Relaxed crystal structures

TlAlTe2 (C2/m), relaxed in r2SCAN+rVV10:
{"group": "C2/m", "cell": {"a": 16.64, "b": 4.227, "c": 7.995, "beta": 110.84}, "sites": [["Tl", "4i", 0.1249, 0.5, 0.5437], ["Al", "4i", 0.106, 0, 0.104], ["Te", "4i", -0.0172, 0, 0.2393], ["Te", "4i", 0.208, 0.5, 0.2011]]}

TlAlTe2 (I-42d), relaxed in r2SCAN+rVV10:
{"group": "I-42d", "cell": {"a": 7.831, "c": 8.782}, "sites": [["Al", "4a", 0, 0, 0], ["Tl", "4b", 0, 0, 0.5], ["Te", "8d", 0.1717, 0.25, 0.125]]}

Tl3NbTe4 (P63), relaxed in r2SCAN+rVV10:
{"group": "P6_3", "cell": {"a": 10.484, "c": 6.845}, "sites": [["Tl", "6c", 0.3417, 0.0465, 0.15], ["Nb", "2b", "1/3", "2/3", 0.2859], ["Te", "2b", "1/3", "2/3", 0.6658], ["Te", "6c", 0.3363, 0.4273, 0.1814]]}

Tl3NbTe4 (I-42m), relaxed in r2SCAN+rVV10:
{"group": "I-42m", "cell": {"a": 8.734, "c": 8.175}, "sites": [["Nb", "2a", 0, 0, 0], ["Tl", "2b", 0, 0, 0.5], ["Tl", "4d", 0, 0.5, 0.25], ["Te", "8i", 0.1754, 0.1754, 0.1793]]}
